Relaxed structures: Im-3m V(110) on P-3m1 ZrTe2(0001)

13 cells of V(110) on 6 of ZrTe2(0001), with [1-15] along [11-20]; the film is strained by +4.1% and −2.7% in the plane and −0.8% along its normal. The learned potential PET-MAD placed the film on the substrate, for up to three pairs of terminations. DFT then relaxed up to 6 Å on each side of the interface, with the rest of the substrate held and the rest of the film rigid, and the same atoms of each slab alone.

The interface (Te24V78Zr12), relaxed in r2SCAN+rVV10:
114
Lattice="-7.977 0 0 1.9943 -10.3625 0 0 0 36" pbc="T T F"
Te -3.995 -9.216 6.57
Te -0.006 -9.216 6.57
Te -5.989 -5.762 6.57
Te -2.001 -5.762 6.57
Te -3.995 -2.308 6.57
Te -0.006 -2.308 6.57
Zr -4.002 -6.923 8.338
Zr -0.013 -6.923 8.338
Zr -5.996 -3.469 8.338
Zr -2.008 -3.469 8.338
Zr -4.002 -0.015 8.338
Zr -0.013 -0.015 8.338
Te -5.995 -8.063 10.101
Te -2.006 -8.063 10.101
Te -4 -4.609 10.101
Te -0.012 -4.609 10.101
Te -5.995 -1.155 10.101
Te -2.006 -1.155 10.101
Te -5.992 -5.749 13.236
Te -4.056 -9.198 13.274
Te 0.015 -9.201 13.259
Te -1.991 -5.749 13.267
Te -4.062 -2.274 13.346
Te 0.009 -2.277 13.329
Zr -2.003 -10.225 14.973
Zr -4.006 -6.878 14.991
Zr 0.025 -6.883 15.001
Zr -2.016 -3.438 14.957
Zr 1.964 -10.33 15.064
Zr -6.02 -3.572 15.065
Te -2.009 -7.95 16.83
Te -2.123 -1.125 16.84
Te -5.894 -8.025 16.933
Te -0.089 -4.653 16.864
Te -4 -4.604 16.923
Te -5.95 -1.157 16.932
V -3.847 -7.051 18.877
V -5.991 -5.421 18.948
V -4.602 -9.485 19.07
V -0.924 -6.302 19.111
V -5.214 -3.037 19.084
V -4.309 -0.67 19.055
V -7.373 -1.484 19.235
V 0.519 -10.288 19.254
V -1.671 -8.683 19.347
V -2.228 -2.296 19.28
V 1.204 -7.78 19.406
V -3.019 -4.718 19.385
V -0.133 -3.879 19.405
V -3.154 -9.084 21.129
V -5.251 -7.432 21.121
V -4.531 -5.098 21.124
V -5.868 -1.072 21.146
V -6.004 -9.825 21.186
V -2.376 -6.693 21.169
V 0.546 -5.872 21.188
V -6.603 -3.452 21.183
V -3.758 -2.701 21.169
V -2.949 -0.302 21.203
V -0.232 -8.275 21.295
V -1.571 -4.304 21.308
V -0.823 -1.891 21.266
V 0.497 -10.246 23.33
V -4.567 -9.452 23.272
V -1.684 -8.672 23.297
V 1.258 -7.838 23.3
V -3.833 -7.085 23.266
V -0.907 -6.291 23.332
V -5.946 -5.469 23.274
V -3.06 -4.717 23.302
V -0.111 -3.893 23.324
V -5.2 -3.085 23.283
V -2.3 -2.298 23.331
V -7.333 -1.462 23.308
V -4.438 -0.712 23.283
V -6.046 -9.862 25.341
V -3.131 -9.065 25.341
V -0.216 -8.267 25.341
V -5.279 -7.47 25.341
V -2.364 -6.673 25.341
V 0.551 -5.876 25.341
V -4.512 -5.079 25.341
V -1.597 -4.282 25.341
V -6.659 -3.485 25.341
V -3.745 -2.688 25.341
V -0.83 -1.891 25.341
V -5.892 -1.093 25.341
V -2.978 -0.296 25.341
V 0.468 -10.265 27.46
V -4.594 -9.467 27.46
V -1.679 -8.67 27.46
V 1.235 -7.873 27.46
V -3.827 -7.076 27.46
V -0.912 -6.279 27.46
V -5.975 -5.482 27.46
V -3.06 -4.685 27.46
V -0.145 -3.888 27.46
V -5.208 -3.091 27.46
V -2.293 -2.293 27.46
V -7.355 -1.496 27.46
V -4.441 -0.699 27.46
V -6.056 -9.87 29.409
V -3.141 -9.073 29.409
V -0.226 -8.276 29.409
V -5.289 -7.479 29.409
V -2.374 -6.681 29.409
V 0.541 -5.884 29.409
V -4.522 -5.087 29.409
V -1.607 -4.29 29.409
V -6.669 -3.493 29.409
V -3.755 -2.696 29.409
V -0.84 -1.899 29.409
V -5.902 -1.102 29.409
V -2.987 -0.305 29.409

The strained slab of Im-3m V(110) alone (V78), relaxed in r2SCAN+rVV10:
78
Lattice="-7.977 0 0 1.9943 -10.3625 0 0 0 24" pbc="T T F"
V 0.475 -10.255 6.91
V -4.588 -9.458 6.91
V -1.673 -8.66 6.91
V 1.242 -7.863 6.91
V -3.821 -7.066 6.91
V -0.906 -6.269 6.91
V -5.968 -5.472 6.91
V -3.054 -4.675 6.91
V -0.139 -3.878 6.91
V -5.201 -3.081 6.91
V -2.287 -2.283 6.91
V -7.349 -1.486 6.91
V -4.434 -0.689 6.91
V -6.043 -9.854 8.871
V -3.129 -9.057 8.871
V -0.214 -8.26 8.871
V -5.276 -7.463 8.871
V -2.362 -6.666 8.871
V 0.553 -5.869 8.871
V -4.509 -5.072 8.871
V -1.595 -4.275 8.871
V -6.657 -3.478 8.871
V -3.742 -2.68 8.871
V -0.828 -1.883 8.871
V -5.89 -1.086 8.871
V -2.975 -0.289 8.871
V 0.478 -10.249 11.001
V -4.584 -9.452 11.001
V -1.67 -8.655 11.001
V 1.245 -7.857 11.001
V -3.817 -7.06 11.001
V -0.903 -6.263 11.001
V -5.965 -5.466 11.001
V -3.05 -4.669 11.001
V -0.136 -3.872 11.001
V -5.198 -3.075 11.001
V -2.283 -2.278 11.001
V -7.346 -1.481 11.001
V -4.431 -0.683 11.001
V -6.043 -9.851 13.034
V -3.128 -9.054 13.034
V -0.213 -8.257 13.034
V -5.276 -7.459 13.034
V -2.361 -6.662 13.034
V 0.554 -5.865 13.034
V -4.508 -5.068 13.034
V -1.594 -4.271 13.034
V -6.656 -3.474 13.034
V -3.741 -2.677 13.034
V -0.827 -1.88 13.034
V -5.889 -1.083 13.034
V -2.974 -0.285 13.034
V 0.471 -10.254 15.152
V -4.591 -9.457 15.152
V -1.676 -8.659 15.152
V 1.238 -7.862 15.152
V -3.824 -7.065 15.152
V -0.909 -6.268 15.152
V -5.972 -5.471 15.152
V -3.057 -4.674 15.152
V -0.142 -3.877 15.152
V -5.204 -3.08 15.152
V -2.29 -2.283 15.152
V -7.352 -1.485 15.152
V -4.437 -0.688 15.152
V -6.052 -9.859 17.101
V -3.138 -9.062 17.101
V -0.223 -8.265 17.101
V -5.285 -7.468 17.101
V -2.371 -6.67 17.101
V 0.544 -5.873 17.101
V -4.518 -5.076 17.101
V -1.603 -4.279 17.101
V -6.666 -3.482 17.101
V -3.751 -2.685 17.101
V -0.837 -1.888 17.101
V -5.899 -1.091 17.101
V -2.984 -0.294 17.101
